Relaxed structures from a DFT study of an adatom of I on free-standing monolayer h-BN

They can include metastable forms and reference structures, such as a clean host or a free molecule. Learned potentials proposed many of the starting structures, and made any amorphous part.

A slab (B81IN81, charge +2, net moment 1 μB), relaxed in r2SCAN+rVV10:
163
Lattice="22.4948 0 0 -11.2474 19.4811 0 0 0 16" pbc="T T F"
B 9.999 0.001 6.625
B 12.497 0.002 6.624
B 14.995 0.001 6.641
N 7.5 1.444 6.644
N 9.999 1.443 6.614
N 12.497 1.443 6.612
N 14.996 1.444 6.63
B 8.751 2.168 6.62
B 11.249 2.165 6.605
B 13.745 2.165 6.614
B 16.243 2.168 6.641
N 6.25 3.608 6.649
N 8.749 3.608 6.61
N 11.248 3.608 6.596
N 13.747 3.608 6.603
N 16.245 3.608 6.629
B 7.502 4.331 6.622
B 9.998 4.329 6.597
B 12.497 4.331 6.593
B 14.996 4.33 6.61
B 17.492 4.331 6.642
N 7.499 5.773 6.614
N 9.998 5.772 6.591
N 12.497 5.772 6.587
N 14.996 5.772 6.601
N 17.495 5.773 6.631
B -3.75 6.495 6.643
B 6.25 6.494 6.63
B 8.749 6.495 6.6
B 11.249 6.493 6.585
B 13.745 6.493 6.59
B 16.245 6.495 6.611
N -3.749 7.937 6.636
N 6.249 7.937 6.627
N 8.748 7.937 6.6
N 11.248 7.936 6.585
N 13.747 7.936 6.588
N 16.246 7.937 6.607
B -5 8.657 6.62
B -2.5 8.66 6.646
B 4.999 8.66 6.641
B 7.5 8.658 6.614
B 9.997 8.657 6.593
B 12.497 8.658 6.587
B 14.998 8.657 6.597
N -4.999 10.101 6.622
N -2.5 10.101 6.643
N 4.999 10.101 6.642
N 7.498 10.101 6.621
N 9.998 10.1 6.602
N 12.497 10.1 6.597
N 14.997 10.1 6.603
B -6.248 10.822 6.617
B -3.748 10.822 6.635
B -1.251 10.822 6.649
B 3.75 10.822 6.65
B 6.248 10.822 6.635
B 8.748 10.822 6.618
B 11.248 10.819 6.608
B 13.746 10.818 6.608
N -6.249 12.265 6.632
N -3.75 12.266 6.641
N 6.249 12.266 6.646
N 8.749 12.266 6.636
N 11.248 12.264 6.634
N 13.747 12.264 6.633
B -5 12.985 6.644
B -2.5 12.988 6.648
B 14.998 12.981 6.647
B -1.251 15.152 6.65
N -1.25 16.596 6.645
N 1.25 16.595 6.645
B -2.498 17.318 6.649
B 0.001 17.316 6.639
B 2.498 17.316 6.645
N -2.499 18.76 6.64
N 0 18.76 6.628
N 2.499 18.76 6.636
B 5.016 0.007 6.739
B 7.505 0.002 6.655
B 17.489 0.002 6.678
N 5.001 1.444 6.72
N 17.494 1.444 6.668
N 19.993 1.444 6.741
B 3.764 2.175 6.748
B 6.257 2.169 6.667
B 18.737 2.169 6.691
N -1.252 3.608 6.721
N 3.751 3.608 6.706
N 18.744 3.609 6.671
B -0.003 4.333 6.725
B 2.503 4.333 6.718
B 5.004 4.334 6.666
B 19.99 4.334 6.684
N -2.5 5.772 6.666
N 0 5.77 6.695
N 2.5 5.77 6.689
N 5 5.772 6.652
B -1.252 6.494 6.673
B 1.25 6.495 6.685
B 3.751 6.494 6.665
N -1.25 7.936 6.66
N 1.25 7.935 6.668
N 3.749 7.936 6.655
B 0.001 8.658 6.66
B 2.499 8.657 6.659
N 0 10.101 6.654
N 2.5 10.101 6.654
B 1.25 10.824 6.653
N -1.25 12.266 6.651
N 1.25 12.266 6.652
N 3.75 12.266 6.653
B 0.001 12.987 6.652
B 2.499 12.987 6.653
B 4.999 12.988 6.654
B 7.499 12.986 6.651
B 9.996 12.981 6.65
B 12.497 12.978 6.656
N -7.499 14.429 6.686
N -5.001 14.431 6.663
N -2.501 14.431 6.652
N 0 14.431 6.652
N 2.5 14.431 6.654
N 5.001 14.431 6.662
N 7.501 14.431 6.674
N 9.998 14.429 6.691
N 12.497 14.428 6.713
B -6.247 15.148 6.693
B 8.747 15.148 6.703
B 11.246 15.134 6.737
B 13.749 15.134 6.735
B -3.748 15.151 6.661
B 1.25 15.153 6.65
B 3.75 15.152 6.658
B 6.247 15.151 6.674
N -6.252 16.597 6.732
N -3.751 16.596 6.666
N 3.75 16.596 6.656
N 6.251 16.596 6.684
N 8.752 16.597 6.745
B -4.994 17.317 6.696
B 4.998 17.318 6.666
B 7.494 17.318 6.714
N -4.998 18.761 6.691
N 4.999 18.76 6.66
N 7.497 18.761 6.712
B 19.979 0.007 6.758
N -0.003 1.444 6.848
N 2.503 1.444 6.84
B 1.25 2.177 6.824
B 21.23 2.175 6.762
N 1.25 3.603 6.758
N -8.748 16.591 6.83
N 11.248 16.591 6.833
B -7.487 17.31 6.806
B 9.987 17.31 6.815
N -7.495 18.761 6.831
N 9.995 18.761 6.843
B 2.56 0.034 6.948
B 12.498 17.246 6.945
B 22.435 0.034 6.955
N -9.996 18.758 7.245
I -9.991 18.752 9.415

A slab (B81IN81, charge +1), relaxed in r2SCAN+rVV10:
163
Lattice="22.4948 0 0 -11.2474 19.4811 0 0 0 16" pbc="T T F"
B 10.001 0.002 6.637
B 12.497 0.001 6.633
B 14.993 0.002 6.637
N 9.999 1.444 6.635
N 12.497 1.444 6.631
N 14.996 1.444 6.634
B 8.754 2.168 6.639
B 11.249 2.166 6.632
B 13.745 2.166 6.631
B 16.241 2.168 6.639
N 8.749 3.608 6.636
N 11.248 3.608 6.631
N 13.747 3.608 6.631
N 16.245 3.608 6.635
B 7.504 4.332 6.639
B 10.001 4.331 6.632
B 12.497 4.33 6.63
B 14.994 4.331 6.632
B 17.491 4.332 6.639
N -2.5 5.772 6.645
N 5 5.772 6.645
N 7.5 5.772 6.635
N 9.999 5.772 6.632
N 12.497 5.772 6.631
N 14.996 5.772 6.631
N 17.495 5.772 6.634
B -1.252 6.496 6.647
B 3.752 6.496 6.648
B 6.252 6.496 6.637
B 8.751 6.494 6.632
B 11.248 6.493 6.631
B 13.746 6.493 6.63
B 16.244 6.494 6.631
B 18.742 6.496 6.637
N -3.75 7.936 6.634
N -1.25 7.935 6.64
N 1.25 7.934 6.645
N 3.75 7.935 6.641
N 6.249 7.936 6.635
N 8.749 7.936 6.632
N 11.248 7.936 6.632
N 13.747 7.936 6.631
N 16.246 7.936 6.632
B -5 8.657 6.633
B -2.501 8.658 6.636
B 0 8.659 6.641
B 2.5 8.659 6.641
B 5 8.658 6.637
B 7.5 8.657 6.633
B 9.999 8.656 6.632
B 12.497 8.655 6.632
B 14.996 8.656 6.632
N -4.999 10.101 6.635
N -2.5 10.101 6.636
N 0 10.1 6.639
N 2.5 10.1 6.639
N 5 10.101 6.637
N 7.499 10.101 6.635
N 9.998 10.1 6.636
N 12.497 10.1 6.636
N 14.996 10.1 6.635
B -3.749 10.821 6.636
B -1.25 10.823 6.637
B 1.25 10.823 6.639
B 3.75 10.823 6.638
B 6.249 10.821 6.637
B 8.748 10.819 6.638
B 11.247 10.816 6.64
B 13.747 10.816 6.64
B 16.246 10.819 6.637
N -6.249 12.265 6.645
N -3.75 12.266 6.64
N -1.251 12.266 6.639
N 1.25 12.266 6.639
N 3.75 12.266 6.639
N 6.25 12.266 6.641
N 8.749 12.265 6.646
B -4.998 12.984 6.647
B -2.499 12.986 6.641
B 0 12.987 6.638
B 2.5 12.987 6.639
B 4.999 12.987 6.642
B 7.498 12.984 6.648
N -2.501 14.431 6.645
N -0.001 14.431 6.639
N 2.5 14.431 6.639
N 5.001 14.431 6.646
B -1.249 15.152 6.641
B 1.25 15.152 6.637
B 3.749 15.152 6.641
N -1.251 16.596 6.64
N 1.25 16.596 6.636
N 3.75 16.596 6.641
B -2.496 17.318 6.647
B 0.001 17.317 6.636
B 2.499 17.317 6.636
B 4.996 17.318 6.648
N -2.499 18.761 6.645
N 0 18.76 6.634
N 2.499 18.76 6.634
N 4.999 18.761 6.645
B 5.017 0.007 6.718
B 7.507 0.003 6.656
B 17.488 0.003 6.656
B 19.977 0.008 6.719
N 5.001 1.444 6.702
N 7.5 1.444 6.651
N 17.494 1.444 6.651
N 19.993 1.444 6.702
B 3.765 2.177 6.719
B 6.259 2.171 6.666
B 18.735 2.171 6.665
B 21.229 2.177 6.719
N -1.251 3.607 6.681
N 1.25 3.603 6.716
N 3.751 3.607 6.681
N 6.251 3.608 6.652
N 18.744 3.608 6.651
B -0.004 4.334 6.686
B 2.504 4.334 6.686
B 5.006 4.334 6.657
B 19.988 4.334 6.656
N 0 5.769 6.661
N 2.5 5.769 6.661
B 1.25 6.495 6.656
N 11.248 12.264 6.652
N 13.747 12.264 6.652
B 9.997 12.978 6.657
B 12.497 12.975 6.666
B 14.998 12.978 6.657
N -7.499 14.429 6.681
N -5.001 14.432 6.661
N 7.501 14.432 6.662
N 9.999 14.429 6.682
N 12.497 14.427 6.703
B -6.246 15.146 6.686
B 8.746 15.146 6.686
B 11.245 15.132 6.719
B 13.75 15.132 6.719
B -3.747 15.151 6.655
B 6.247 15.151 6.656
N -6.252 16.597 6.715
N -3.751 16.597 6.66
N 6.251 16.597 6.661
N 8.752 16.597 6.716
B -4.992 17.317 6.685
B 7.492 17.317 6.686
N -4.998 18.761 6.681
N 7.498 18.761 6.681
N -0.002 1.444 6.797
N 2.502 1.444 6.797
B 1.25 2.178 6.778
N -8.748 16.592 6.796
N 11.248 16.592 6.797
B -7.487 17.31 6.777
B 9.987 17.31 6.778
N -7.496 18.761 6.797
N 9.996 18.761 6.797
B 2.561 0.035 6.905
B 22.434 0.035 6.905
B 12.497 17.246 6.905
N -9.997 18.759 7.2
I -9.997 18.759 9.37

A slab (B81IN81, net moment 1 μB), relaxed in r2SCAN+rVV10:
163
Lattice="22.4948 0 0 -11.2474 19.4811 0 0 0 16" pbc="T T F"
B 2.512 0.008 6.516
B 5.002 0.001 6.485
B 7.499 0 6.485
B 9.998 0 6.49
B 12.497 0 6.496
B 14.996 0 6.501
B 17.495 0 6.5
B 19.993 0.001 6.495
B 22.482 0.007 6.519
N -0.001 1.444 6.493
N 2.5 1.444 6.493
N 5 1.443 6.491
N 7.499 1.443 6.488
N 9.998 1.443 6.49
N 12.497 1.443 6.495
N 14.996 1.443 6.499
N 17.496 1.443 6.501
N 19.995 1.443 6.497
B -1.252 2.166 6.495
B 1.25 2.166 6.498
B 3.752 2.166 6.494
B 6.25 2.165 6.492
B 8.749 2.165 6.49
B 11.248 2.165 6.493
B 13.747 2.165 6.497
B 16.246 2.165 6.5
B 18.744 2.165 6.5
N -1.25 3.608 6.494
N 1.25 3.607 6.496
N 3.75 3.608 6.495
N 6.249 3.608 6.495
N 8.748 3.608 6.492
N 11.248 3.608 6.492
N 13.747 3.608 6.496
N 16.246 3.608 6.499
N 18.745 3.608 6.499
B -2.5 4.33 6.498
B 0 4.329 6.497
B 2.5 4.329 6.498
B 5 4.33 6.497
B 7.499 4.329 6.495
B 9.998 4.329 6.493
B 12.497 4.329 6.494
B 14.996 4.329 6.497
B 17.495 4.329 6.499
N -2.5 5.772 6.498
N 0 5.772 6.499
N 2.5 5.772 6.5
N 4.999 5.772 6.499
N 7.499 5.772 6.496
N 9.998 5.772 6.494
N 12.497 5.772 6.493
N 14.997 5.772 6.495
N 17.496 5.772 6.498
B -3.749 6.494 6.498
B -1.25 6.494 6.499
B 1.25 6.494 6.501
B 3.749 6.494 6.501
B 6.249 6.494 6.499
B 8.748 6.494 6.496
B 11.248 6.494 6.494
B 13.747 6.494 6.494
B 16.246 6.494 6.496
N -3.749 7.937 6.497
N -1.25 7.937 6.5
N 1.25 7.936 6.502
N 3.749 7.937 6.503
N 6.249 7.937 6.501
N 8.748 7.937 6.497
N 11.248 7.937 6.494
N 13.747 7.937 6.493
N 16.246 7.937 6.494
B -4.999 8.658 6.495
B -2.499 8.658 6.498
B 0 8.658 6.501
B 2.5 8.658 6.503
B 4.999 8.658 6.503
B 7.499 8.658 6.5
B 9.998 8.658 6.496
B 12.497 8.658 6.493
B 14.997 8.658 6.492
N -4.999 10.101 6.492
N -2.499 10.101 6.496
N 0 10.101 6.499
N 2.5 10.101 6.502
N 4.999 10.101 6.504
N 7.498 10.101 6.502
N 9.998 10.101 6.497
N 12.497 10.101 6.492
N 14.997 10.101 6.489
B -6.248 10.823 6.489
B -3.749 10.823 6.492
B -1.25 10.823 6.497
B 1.25 10.823 6.501
B 3.749 10.823 6.504
B 6.249 10.823 6.504
B 8.748 10.823 6.5
B 11.248 10.822 6.494
B 13.747 10.822 6.489
N -6.249 12.266 6.484
N -3.749 12.266 6.489
N -1.25 12.266 6.495
N 1.25 12.266 6.499
N 3.749 12.266 6.504
N 6.249 12.266 6.506
N 8.748 12.266 6.501
N 11.248 12.265 6.493
N 13.747 12.265 6.485
B -7.498 12.986 6.482
B -4.999 12.987 6.485
B -2.5 12.987 6.491
B 0 12.987 6.497
B 2.5 12.987 6.502
B 4.999 12.987 6.506
B 7.499 12.987 6.504
B 9.998 12.986 6.496
B 12.497 12.986 6.489
N -7.498 14.43 6.476
N -4.999 14.431 6.481
N -2.5 14.431 6.489
N 0 14.431 6.495
N 2.5 14.431 6.502
N 4.999 14.431 6.506
N 7.499 14.431 6.503
N 9.998 14.43 6.493
N 12.497 14.43 6.486
B -8.748 15.149 6.48
B 11.247 15.149 6.489
B -6.249 15.152 6.478
B -3.749 15.152 6.484
B -1.25 15.152 6.492
B 1.25 15.152 6.498
B 3.749 15.152 6.504
B 6.249 15.152 6.505
B 8.748 15.152 6.498
N -8.748 16.594 6.479
N -6.249 16.596 6.477
N -3.75 16.595 6.482
N -1.25 16.595 6.49
N 1.25 16.595 6.498
N 3.749 16.595 6.503
N 6.249 16.595 6.503
N 8.749 16.595 6.496
N 11.247 16.593 6.488
B -7.497 17.316 6.483
B -4.999 17.317 6.48
B -2.499 17.317 6.486
B 0 17.317 6.494
B 2.5 17.317 6.5
B 4.999 17.317 6.503
B 7.498 17.317 6.499
B 9.997 17.316 6.496
B 12.497 17.302 6.513
N -7.497 18.76 6.483
N -4.998 18.76 6.48
N -2.499 18.76 6.486
N 0 18.76 6.493
N 2.499 18.76 6.499
N 4.999 18.76 6.502
N 7.498 18.76 6.496
N 9.996 18.76 6.492
N -9.997 18.759 6.556
I -9.992 18.746 9.524

A slab (B81IN81, charge +1), relaxed in HSE06:
163
Lattice="22.4557 0 0 -11.2278 19.4472 0 0 0 16" pbc="T T F"
B 9.983 0.002 6.624
B 12.475 0.001 6.611
B 14.967 0.002 6.624
N 9.981 1.441 6.615
N 12.475 1.441 6.603
N 14.97 1.441 6.616
B 8.738 2.164 6.626
B 11.229 2.162 6.603
B 13.721 2.162 6.603
B 16.213 2.164 6.628
N 8.734 3.602 6.614
N 11.228 3.602 6.595
N 13.723 3.602 6.596
N 16.217 3.602 6.617
B 7.49 4.325 6.624
B 9.983 4.323 6.599
B 12.475 4.322 6.591
B 14.968 4.323 6.601
B 17.46 4.325 6.627
N -2.496 5.761 6.644
N 4.991 5.761 6.64
N 7.486 5.762 6.611
N 9.981 5.762 6.593
N 12.475 5.762 6.588
N 14.97 5.762 6.596
N 17.465 5.762 6.616
B -3.746 6.484 6.624
B -1.25 6.484 6.648
B 3.745 6.484 6.645
B 6.241 6.484 6.619
B 8.735 6.483 6.599
B 11.229 6.482 6.589
B 13.722 6.482 6.591
B 16.216 6.483 6.603
N -3.743 7.922 6.617
N -1.248 7.921 6.632
N 1.248 7.92 6.638
N 3.743 7.921 6.628
N 6.238 7.922 6.611
N 8.733 7.923 6.598
N 11.228 7.922 6.592
N 13.723 7.922 6.594
N 16.218 7.923 6.603
B -4.991 8.642 6.611
B -2.496 8.643 6.622
B 0 8.643 6.63
B 2.496 8.643 6.628
B 4.991 8.643 6.617
B 7.487 8.642 6.605
B 9.981 8.641 6.598
B 12.475 8.64 6.598
B 14.97 8.641 6.602
N -4.991 10.083 6.617
N -2.496 10.083 6.62
N 0 10.083 6.623
N 2.495 10.083 6.62
N 4.991 10.083 6.615
N 7.486 10.083 6.611
N 9.981 10.083 6.611
N 12.475 10.083 6.613
N 14.97 10.083 6.615
B -6.238 10.8 6.624
B -3.743 10.803 6.623
B -1.248 10.804 6.622
B 1.248 10.804 6.62
B 3.743 10.804 6.617
B 6.238 10.803 6.616
B 8.733 10.8 6.618
B 11.228 10.798 6.623
B 13.723 10.798 6.625
N -6.239 12.244 6.645
N -3.744 12.245 6.633
N -1.249 12.245 6.624
N 1.248 12.244 6.619
N 3.744 12.245 6.62
N 6.239 12.245 6.627
N 8.734 12.244 6.639
B -4.99 12.962 6.649
B -2.495 12.964 6.633
B 0 12.965 6.622
B 2.495 12.965 6.62
B 4.99 12.964 6.628
B 7.485 12.962 6.644
N -2.497 14.407 6.642
N -0.001 14.406 6.624
N 2.496 14.406 6.622
N 4.992 14.407 6.637
B -1.247 15.126 6.633
B 1.248 15.126 6.622
B 3.742 15.126 6.63
N -1.249 16.567 6.633
N 1.248 16.567 6.62
N 3.744 16.567 6.631
B -2.492 17.288 6.65
B 0.001 17.287 6.623
B 2.494 17.287 6.622
B 4.988 17.288 6.648
N -2.495 18.728 6.645
N 0 18.728 6.617
N 2.495 18.728 6.617
N 4.99 18.728 6.644
B 7.493 0.003 6.667
B 17.458 0.003 6.667
N 4.992 1.442 6.735
N 7.487 1.442 6.656
N 17.464 1.442 6.656
N 19.958 1.442 6.736
B 6.248 2.167 6.679
B 18.703 2.167 6.68
N -1.249 3.601 6.708
N 1.248 3.597 6.75
N 3.744 3.601 6.706
N 6.239 3.602 6.654
N 18.711 3.602 6.657
B -0.004 4.326 6.71
B 2.499 4.326 6.709
B 4.997 4.326 6.664
B 19.954 4.327 6.667
N 0 5.759 6.671
N 2.495 5.759 6.67
B 1.248 6.484 6.66
N 11.228 12.243 6.653
N 13.723 12.243 6.655
B 9.98 12.956 6.663
B 12.475 12.953 6.677
B 14.971 12.956 6.667
N -7.486 14.404 6.708
N -4.993 14.407 6.673
N 7.488 14.407 6.669
N 9.982 14.404 6.705
N 12.475 14.403 6.734
B -6.235 15.12 6.711
B -3.741 15.125 6.663
B 6.236 15.125 6.659
B 8.731 15.12 6.708
N -3.745 16.568 6.674
N 6.24 16.568 6.671
N 8.737 16.568 6.749
B -4.984 17.287 6.711
B 7.479 17.287 6.709
N -4.99 18.729 6.709
N 7.485 18.729 6.708
B 5.008 0.008 6.758
B 19.942 0.008 6.758
B 1.248 2.174 6.826
B 3.758 2.173 6.757
B 21.192 2.173 6.758
B 11.225 15.106 6.756
B 13.726 15.106 6.757
N -6.242 16.568 6.751
B -7.473 17.279 6.826
B 9.969 17.279 6.825
N -0.003 1.442 6.852
N 2.498 1.442 6.852
N -8.733 16.563 6.852
N 11.228 16.563 6.851
N -7.483 18.729 6.852
N 9.978 18.729 6.852
B 2.556 0.035 6.966
B 22.395 0.035 6.966
B 12.475 17.216 6.965
N -9.98 18.727 7.271
I -9.981 18.727 9.412

A slab (B81IN81, net moment 1 μB), relaxed in HSE06:
163
Lattice="22.4557 0 0 -11.2278 19.4472 0 0 0 16" pbc="T T F"
B 4.992 0.001 6.428
B 7.486 0 6.41
B 9.981 0 6.402
B 12.475 0 6.4
B 14.97 0 6.402
B 17.465 0 6.409
B 19.958 0.001 6.428
N -0.001 1.441 6.445
N 2.496 1.441 6.445
N 4.991 1.441 6.423
N 7.486 1.441 6.408
N 9.981 1.44 6.401
N 12.475 1.44 6.399
N 14.97 1.44 6.401
N 17.465 1.441 6.408
N 19.96 1.441 6.423
B -1.249 2.162 6.429
B 1.248 2.162 6.442
B 3.745 2.162 6.428
B 6.239 2.161 6.413
B 8.733 2.161 6.404
B 11.228 2.161 6.4
B 13.723 2.161 6.4
B 16.218 2.161 6.404
B 18.712 2.161 6.414
N -1.248 3.601 6.417
N 1.248 3.601 6.425
N 3.743 3.601 6.416
N 6.238 3.601 6.408
N 8.733 3.601 6.402
N 11.228 3.601 6.399
N 13.723 3.601 6.399
N 16.218 3.601 6.402
N 18.713 3.601 6.409
B -2.496 4.322 6.41
B 0 4.322 6.418
B 2.495 4.322 6.418
B 4.991 4.322 6.41
B 7.486 4.322 6.404
B 9.981 4.322 6.4
B 12.475 4.322 6.399
B 14.97 4.322 6.4
B 17.465 4.322 6.404
N -2.495 5.762 6.405
N 0 5.762 6.41
N 2.495 5.762 6.409
N 4.99 5.762 6.405
N 7.485 5.762 6.401
N 9.98 5.762 6.399
N 12.475 5.762 6.398
N 14.97 5.762 6.399
N 17.465 5.762 6.402
B -3.743 6.482 6.403
B -1.248 6.482 6.406
B 1.248 6.482 6.408
B 3.743 6.482 6.406
B 6.238 6.482 6.402
B 8.733 6.482 6.4
B 11.228 6.482 6.399
B 13.723 6.482 6.399
B 16.218 6.482 6.4
N -3.743 7.923 6.401
N -1.247 7.923 6.402
N 1.248 7.923 6.403
N 3.743 7.923 6.402
N 6.238 7.923 6.4
N 8.733 7.923 6.399
N 11.228 7.923 6.399
N 13.723 7.923 6.399
N 16.218 7.923 6.399
B -4.99 8.643 6.4
B -2.495 8.643 6.401
B 0 8.643 6.402
B 2.495 8.643 6.402
B 4.99 8.643 6.401
B 7.485 8.643 6.4
B 9.98 8.643 6.399
B 12.475 8.643 6.4
B 14.97 8.643 6.4
N -4.99 10.084 6.4
N -2.495 10.084 6.4
N 0 10.084 6.4
N 2.495 10.084 6.4
N 4.99 10.084 6.4
N 7.485 10.084 6.4
N 9.98 10.083 6.401
N 12.475 10.083 6.401
N 14.971 10.083 6.401
B -6.238 10.804 6.402
B -3.743 10.804 6.401
B -1.247 10.804 6.4
B 1.248 10.804 6.4
B 3.743 10.804 6.4
B 6.238 10.804 6.4
B 8.733 10.804 6.401
B 11.228 10.803 6.403
B 13.723 10.803 6.403
N -6.238 12.244 6.404
N -3.743 12.244 6.402
N -1.248 12.244 6.4
N 1.248 12.244 6.399
N 3.743 12.244 6.4
N 6.238 12.244 6.401
N 8.733 12.244 6.404
N 11.228 12.244 6.407
N 13.723 12.244 6.407
B -7.485 12.964 6.409
B -4.99 12.965 6.405
B -2.495 12.965 6.402
B 0 12.965 6.4
B 2.495 12.965 6.399
B 4.99 12.965 6.401
B 7.485 12.965 6.404
B 9.98 12.964 6.409
B 12.475 12.964 6.412
N -7.485 14.405 6.415
N -4.99 14.405 6.409
N -2.495 14.405 6.403
N 0 14.405 6.4
N 2.495 14.405 6.399
N 4.99 14.405 6.402
N 7.486 14.405 6.408
N 9.98 14.405 6.415
N 12.475 14.405 6.422
B -8.732 15.123 6.427
B -6.238 15.125 6.417
B -3.743 15.126 6.407
B -1.248 15.126 6.401
B 1.248 15.125 6.4
B 3.743 15.126 6.401
B 6.238 15.126 6.406
B 8.733 15.125 6.416
B 11.228 15.123 6.427
N -8.733 16.565 6.444
N -6.238 16.566 6.423
N -3.743 16.566 6.409
N -1.248 16.566 6.402
N 1.248 16.566 6.399
N 3.743 16.566 6.401
N 6.238 16.566 6.408
N 8.733 16.566 6.423
N 11.228 16.565 6.444
B -7.484 17.286 6.441
B -4.99 17.286 6.417
B -2.495 17.286 6.405
B 0 17.286 6.4
B 2.495 17.286 6.4
B 4.99 17.286 6.405
B 7.485 17.286 6.416
B 9.979 17.286 6.441
N -7.484 18.727 6.444
N -4.99 18.727 6.416
N -2.495 18.727 6.405
N 0 18.727 6.4
N 2.495 18.727 6.4
N 4.99 18.727 6.404
N 7.485 18.727 6.416
N 9.979 18.727 6.444
B 2.505 0.006 6.48
B 22.446 0.006 6.48
B 12.475 17.275 6.48
N -9.98 18.727 6.536
I -9.978 18.723 9.602

A slab (B81IN81, charge -1), relaxed in r2SCAN+rVV10:
163
Lattice="22.4948 0 0 -11.2474 19.4811 0 0 0 16" pbc="T T F"
N 0 1.446 6.299
N -9.995 18.758 6.303
N 9.995 18.758 6.301
B 0 0 6.363
B 4.991 -0.002 6.45
B 17.503 -0.002 6.446
N 2.498 1.442 6.379
N 17.497 1.442 6.447
N 19.996 1.442 6.376
B -1.244 2.158 6.373
B 1.243 2.158 6.374
B 3.74 2.159 6.434
B 18.754 2.159 6.429
N -1.25 3.607 6.408
N 1.249 3.607 6.41
N 18.747 3.607 6.445
B -2.495 4.324 6.444
B 0 4.323 6.43
B 2.494 4.324 6.448
N 9.997 14.432 6.447
N 12.497 14.432 6.446
B -8.75 15.159 6.446
B 8.75 15.159 6.447
B 11.247 15.162 6.43
N -8.748 16.595 6.41
N 8.747 16.595 6.41
N 11.247 16.596 6.378
B -10.001 17.325 6.375
B -7.504 17.319 6.432
B 7.503 17.319 6.431
B 10 17.325 6.374
N -7.499 18.759 6.411
N 7.498 18.759 6.409
B -8.757 19.479 6.376
B 8.757 19.479 6.374
B 7.494 -0.002 6.49
B 9.996 -0.001 6.505
B 12.498 -0.001 6.504
B 15 -0.002 6.486
N 4.997 1.442 6.451
N 7.497 1.442 6.49
N 9.997 1.442 6.504
N 12.497 1.442 6.502
N 14.997 1.442 6.485
B 6.242 2.161 6.478
B 8.745 2.163 6.5
B 11.247 2.163 6.505
B 13.749 2.163 6.497
B 16.252 2.161 6.473
N 3.747 3.607 6.451
N 6.247 3.607 6.484
N 8.747 3.607 6.501
N 11.247 3.607 6.505
N 13.747 3.607 6.497
N 16.247 3.607 6.477
B 4.993 4.325 6.478
B 7.494 4.327 6.498
B 9.996 4.328 6.505
B 12.498 4.328 6.503
B 15 4.327 6.491
B 17.501 4.325 6.471
N -2.499 5.772 6.467
N 0 5.772 6.46
N 2.498 5.772 6.471
N 4.997 5.772 6.489
N 7.497 5.772 6.501
N 9.997 5.772 6.505
N 12.497 5.772 6.502
N 14.997 5.772 6.494
N 17.497 5.772 6.481
B -3.746 6.491 6.482
B -1.249 6.49 6.474
B 1.248 6.49 6.476
B 3.746 6.491 6.488
B 6.245 6.492 6.5
B 8.746 6.493 6.505
B 11.247 6.493 6.505
B 13.748 6.493 6.5
B 16.249 6.492 6.492
N -3.749 7.937 6.492
N -1.25 7.937 6.489
N 1.249 7.937 6.491
N 3.748 7.937 6.498
N 6.248 7.937 6.503
N 8.747 7.937 6.504
N 11.247 7.937 6.503
N 13.747 7.937 6.499
N 16.247 7.937 6.496
B -4.998 8.657 6.497
B -2.499 8.657 6.495
B 0 8.656 6.496
B 2.498 8.657 6.5
B 4.997 8.657 6.504
B 7.497 8.659 6.505
B 9.997 8.66 6.503
B 12.497 8.66 6.5
B 14.997 8.659 6.499
N -4.999 10.101 6.499
N -2.499 10.101 6.501
N 0 10.101 6.503
N 2.499 10.101 6.505
N 4.998 10.101 6.505
N 7.498 10.102 6.502
N 9.997 10.102 6.497
N 12.497 10.102 6.495
N 14.997 10.102 6.496
B -6.249 10.824 6.497
B -3.749 10.823 6.502
B -1.25 10.822 6.504
B 1.249 10.822 6.506
B 3.748 10.823 6.506
B 6.248 10.824 6.503
B 8.748 10.826 6.497
B 11.247 10.827 6.492
B 13.747 10.826 6.493
N -6.248 12.266 6.492
N -3.749 12.266 6.501
N -1.25 12.266 6.506
N 1.249 12.266 6.508
N 3.748 12.266 6.505
N 6.248 12.266 6.497
N 8.747 12.267 6.485
N 11.247 12.267 6.478
N 13.747 12.267 6.482
B -7.499 12.991 6.483
B -5 12.989 6.496
B -2.5 12.987 6.505
B 0 12.987 6.509
B 2.499 12.988 6.507
B 4.999 12.989 6.5
B 7.499 12.991 6.486
B 9.998 12.994 6.473
B 12.496 12.994 6.472
N -7.498 14.431 6.468
N -4.999 14.43 6.49
N -2.499 14.43 6.504
N 0 14.43 6.508
N 2.499 14.43 6.505
N 4.998 14.43 6.492
N 7.498 14.431 6.47
B -6.251 15.155 6.475
B -3.751 15.152 6.497
B -1.25 15.152 6.507
B 1.25 15.152 6.508
B 3.75 15.152 6.498
B 6.25 15.155 6.476
N -6.249 16.595 6.461
N -3.749 16.594 6.493
N -1.25 16.594 6.506
N 1.249 16.594 6.506
N 3.749 16.594 6.492
N 6.248 16.595 6.461
B -5.003 17.317 6.478
B -2.501 17.316 6.501
B 0 17.316 6.507
B 2.501 17.316 6.5
B 5.002 17.317 6.477
N -5 18.759 6.473
N -2.5 18.759 6.499
N 0 18.759 6.506
N 2.499 18.759 6.497
N 4.999 18.759 6.47
I -0.005 0.02 9.701
